Relaxed point defects in Ta2O5 (Pmmn)

Each is one defect in a periodic cell, named by the atoms that it adds and removes. Nearby atoms may have rearranged, and its site needn't be the most stable one. Unless it was free, the lattice is the bulk crystal's, which may come from another functional.

One interstitial H atom (HO80Ta32, charge +1), loosely relaxed in r2SCAN:
113
Lattice="-7.6727 0 7.7525 7.6727 0 7.7525 0 13.0036 0" pbc="T T T"
H 0.117 0.167 1.938
O 0.722 1.009 1.939
O -0.9 7.788 1.898
O -0.778 11.923 1.929
O 0.906 5.204 1.977
O 2.868 0.869 3.817
O 1.018 3.229 3.774
O -2.874 7.35 3.849
Ta -0.965 7.838 3.753
Ta 2.876 7.857 3.759
O -1.004 9.76 3.771
Ta 2.87 11.646 3.794
O -2.86 12.153 3.837
O -2.846 3.254 3.914
O -0.958 5.665 3.911
O 2.879 5.653 3.878
O 0.965 7.317 3.885
O 2.85 9.751 3.874
Ta -0.97 11.635 3.859
O 0.975 12.156 3.934
O -0.955 0.868 3.965
Ta -2.857 1.356 3.978
Ta 0.985 1.367 4.001
Ta -2.871 5.146 3.996
Ta 0.974 5.15 3.99
O 0.982 1.334 5.845
O 4.714 1.289 5.841
O 0.938 5.076 5.845
O -4.771 7.782 5.773
O 2.901 7.781 5.772
O -0.931 7.884 5.766
O -4.718 11.738 5.784
O -0.936 11.695 5.793
O 2.955 11.741 5.791
O -2.959 1.291 5.853
O -2.902 5.229 5.857
O 4.772 5.228 5.857
Ta -4.792 7.861 7.632
Ta -0.962 7.86 7.631
Ta 2.877 7.859 7.632
Ta 6.706 7.857 7.638
O -0.945 0.863 7.725
O 6.721 0.874 7.68
Ta -6.68 1.378 7.687
O -0.955 5.678 7.744
O 6.715 5.675 7.744
O -6.707 7.33 7.716
O 0.965 7.324 7.712
O -2.868 7.359 7.749
O -4.816 9.755 7.712
O 2.851 9.753 7.714
Ta -4.796 11.649 7.664
Ta -0.962 11.648 7.708
Ta 2.877 11.65 7.667
Ta 6.707 11.641 7.672
O -6.696 12.159 7.68
O 0.971 12.163 7.72
O -4.801 0.872 7.819
O 2.883 0.852 7.79
Ta -2.846 1.364 7.847
Ta 0.985 1.361 7.835
Ta 4.823 1.36 7.846
O 1.001 3.243 7.806
O -2.83 3.263 7.764
O 4.834 3.258 7.764
O -4.791 5.66 7.779
O 2.877 5.656 7.774
O 4.801 7.356 7.752
O -0.983 9.762 7.761
O 6.677 9.765 7.818
O -2.862 12.172 7.766
O 4.817 12.157 7.789
O -6.637 3.236 7.893
Ta -6.699 5.176 7.877
Ta -2.861 5.153 7.869
Ta 0.971 5.156 7.876
Ta 4.805 5.15 7.869
O -4.801 7.812 9.649
O -0.899 7.822 9.648
O 2.866 7.804 9.649
O -2.866 1.317 9.72
O 0.908 1.255 9.715
O 4.817 1.314 9.723
O -2.871 5.212 9.733
O 0.912 5.161 9.733
O 4.797 5.207 9.733
O -4.788 11.693 9.663
O 2.896 11.698 9.665
O -0.901 11.753 9.668
Ta -0.963 7.854 11.507
Ta 2.873 7.856 11.511
Ta 2.867 11.645 11.545
O 2.878 0.849 11.606
Ta 0.98 1.361 11.637
O 0.993 3.242 11.611
O 2.874 5.652 11.636
O 0.963 7.321 11.641
O -2.871 7.355 11.604
O 2.847 9.748 11.625
O -0.989 9.76 11.584
Ta -0.967 11.646 11.56
O -2.867 12.167 11.605
O 0.966 12.158 11.645
O -0.952 0.86 11.674
Ta -2.86 1.358 11.724
O -2.833 3.258 11.665
Ta -2.866 5.15 11.748
O -0.956 5.676 11.666
Ta 0.969 5.152 11.752
O -0.932 7.883 13.532
O -0.943 11.692 13.548
O 0.974 1.329 13.573
O 0.937 5.077 13.618

One interstitial H atom (HO80Ta32, charge -1), loosely relaxed in r2SCAN:
113
Lattice="-7.6727 0 7.7525 7.6727 0 7.7525 0 13.0036 0" pbc="T T T"
O -0.937 7.824 1.922
O -0.978 11.675 1.923
O 1.031 1.41 1.954
O 1.049 5.075 1.954
Ta -0.927 7.848 3.788
Ta 2.912 7.847 3.791
Ta -0.936 11.64 3.789
Ta 2.902 11.642 3.788
O -0.934 0.839 3.872
O 2.896 0.832 3.885
O -2.902 3.242 3.911
O 0.949 3.243 3.946
O -0.917 5.65 3.874
O 2.914 5.652 3.885
O -2.845 7.337 3.878
O 0.992 7.327 3.851
O -0.913 9.745 3.879
O 2.911 9.744 3.865
O -2.864 12.152 3.877
O 0.973 12.16 3.854
Ta -2.869 1.345 3.986
Ta 0.967 1.348 3.964
Ta -2.856 5.138 3.981
Ta 0.981 5.138 3.966
O 1.009 1.293 5.846
O 1.03 5.192 5.846
O -4.757 7.798 5.793
O -0.918 7.8 5.79
O 2.897 7.802 5.788
O -4.795 11.688 5.791
O -0.964 11.697 5.791
O 2.86 11.681 5.787
O -2.803 1.297 5.854
O 4.826 1.303 5.852
O -2.779 5.188 5.852
O 4.852 5.181 5.851
Ta -4.84 7.824 7.672
Ta -0.97 7.84 7.666
Ta 2.892 7.844 7.669
Ta 6.748 7.824 7.665
O -4.9 9.744 7.741
O -0.992 9.745 7.748
O 6.769 9.745 7.748
Ta -0.98 11.649 7.668
Ta 2.881 11.645 7.664
Ta -4.851 11.665 7.668
Ta 6.739 11.657 7.667
O -0.953 0.824 7.773
O 2.876 0.813 7.771
O 6.692 0.8 7.773
O -4.796 0.861 7.771
Ta 0.936 1.338 7.847
Ta -6.784 1.617 7.836
H -5.639 3.243 7.831
O -2.895 3.242 7.779
O 0.903 3.243 7.781
O 4.604 3.24 7.78
O 7.516 3.248 7.829
Ta -6.769 4.873 7.838
Ta 0.951 5.147 7.849
O -4.778 5.624 7.771
O -0.937 5.661 7.773
O 2.895 5.667 7.772
O 6.707 5.692 7.771
O -6.706 7.276 7.752
O -2.876 7.339 7.751
O 0.971 7.343 7.753
O 4.808 7.348 7.753
O 2.879 9.743 7.75
O 0.95 12.142 7.752
O 4.789 12.139 7.754
O -6.725 12.206 7.751
O -2.898 12.151 7.755
Ta -2.931 1.344 7.863
Ta 4.789 1.354 7.861
Ta -2.916 5.137 7.858
Ta 4.802 5.124 7.856
O -2.807 1.296 9.74
O 1.01 1.292 9.735
O 4.825 1.303 9.739
O -2.785 5.19 9.738
O 1.03 5.192 9.736
O 4.854 5.181 9.737
O -4.748 7.803 9.671
O -0.917 7.796 9.673
O 2.898 7.798 9.678
O -4.79 11.683 9.672
O -0.957 11.7 9.676
O 2.859 11.686 9.677
Ta -0.924 7.846 11.547
Ta -0.935 11.641 11.55
Ta 2.9 11.644 11.548
O 0.949 3.242 11.599
O -2.842 7.338 11.631
Ta 2.91 7.848 11.553
O -0.905 9.745 11.607
O 2.908 9.745 11.624
O -2.862 12.151 11.63
O -0.932 0.841 11.674
O 2.897 0.835 11.664
Ta -2.871 1.346 11.734
Ta 0.967 1.351 11.726
O -2.898 3.242 11.653
Ta -2.858 5.138 11.728
Ta 0.982 5.131 11.727
O -0.916 5.648 11.672
O 2.913 5.648 11.663
O 0.993 7.323 11.652
O 0.973 12.168 11.653
O -0.934 7.823 13.538
O -0.976 11.676 13.539
O 1.031 1.423 13.623
O 1.048 5.062 13.623

F in place of one O atom (FO79Ta32, charge +1), loosely relaxed in r2SCAN:
112
Lattice="-7.6727 0 7.7525 7.6727 0 7.7525 0 13.0036 0" pbc="T T T"
F 0.962 1.234 1.946
O -0.941 7.808 1.899
O -0.943 11.72 1.906
O 0.957 5.171 1.979
O 0.96 3.218 3.83
Ta -0.957 7.848 3.761
Ta 2.874 7.849 3.761
Ta -0.963 11.642 3.777
Ta 2.881 11.643 3.773
O -0.947 0.87 3.858
O 2.867 0.869 3.86
O -2.878 3.251 3.905
O -0.957 5.654 3.892
O 2.874 5.653 3.892
O -2.876 7.348 3.861
O 0.959 7.317 3.872
O -0.953 9.752 3.857
O 2.869 9.752 3.856
O -2.873 12.157 3.871
O 0.961 12.185 3.859
Ta 0.96 1.342 4.044
Ta -2.875 1.359 3.987
Ta -2.878 5.149 3.997
Ta 0.959 5.135 3.99
O -4.803 7.804 5.775
O -0.952 7.806 5.775
O 2.871 7.805 5.775
O -4.805 11.737 5.787
O -0.939 11.739 5.78
O 2.866 11.737 5.779
O -2.877 1.28 5.853
O 0.959 1.325 5.857
O 4.8 1.28 5.853
O 0.958 5.108 5.852
O -2.878 5.208 5.859
O 4.795 5.207 5.859
Ta -6.713 1.348 7.648
Ta -4.796 7.848 7.637
Ta 6.712 7.848 7.637
Ta -0.962 7.855 7.637
Ta 2.878 7.856 7.637
Ta 2.877 11.649 7.65
O -6.714 7.321 7.732
O -2.879 7.349 7.746
O 0.959 7.33 7.732
O 4.795 7.349 7.746
O -4.802 9.751 7.729
O -0.963 9.757 7.727
O 2.877 9.757 7.728
O 6.715 9.751 7.728
Ta -4.79 11.639 7.654
Ta -0.959 11.649 7.654
Ta 6.708 11.638 7.657
O -6.713 12.181 7.745
O -2.878 12.159 7.747
O 0.961 12.171 7.74
O 4.799 12.159 7.747
O -4.808 0.869 7.787
O -0.952 0.862 7.758
O 2.871 0.861 7.756
O 6.727 0.869 7.789
O -6.714 3.218 7.843
O 0.959 3.24 7.79
O -2.875 3.251 7.774
O 4.792 3.252 7.775
O -4.797 5.654 7.767
O -0.958 5.662 7.765
O 2.874 5.662 7.766
O 6.714 5.655 7.767
Ta -2.872 1.36 7.865
Ta 0.959 1.359 7.853
Ta 4.791 1.36 7.865
Ta -6.714 5.149 7.874
Ta -2.876 5.149 7.873
Ta 4.792 5.15 7.872
Ta 0.958 5.156 7.872
O -2.864 1.286 9.729
O 0.962 1.281 9.722
O 4.783 1.286 9.729
O -2.874 5.202 9.735
O 0.958 5.15 9.734
O 4.793 5.202 9.735
O -4.813 7.806 9.651
O -0.943 7.811 9.651
O 2.862 7.809 9.651
O -4.804 11.721 9.658
O -0.945 11.73 9.66
O 2.871 11.73 9.659
Ta -0.962 7.854 11.513
Ta 2.879 7.855 11.514
Ta -0.959 11.647 11.531
Ta 2.878 11.647 11.528
O -0.952 0.862 11.642
O 2.872 0.861 11.643
Ta 0.96 1.362 11.631
O 0.96 3.241 11.635
O -0.958 5.662 11.648
O 2.875 5.662 11.648
O -2.88 7.348 11.614
O 0.959 7.329 11.625
O -0.962 9.756 11.613
O 2.878 9.756 11.612
O -2.878 12.157 11.624
O 0.961 12.168 11.622
Ta -2.877 1.358 11.739
O -2.877 3.251 11.658
Ta -2.878 5.149 11.749
Ta 0.959 5.158 11.748
O -0.952 7.804 13.528
O -0.941 11.739 13.54
O 0.96 1.323 13.575
O 0.958 5.105 13.614
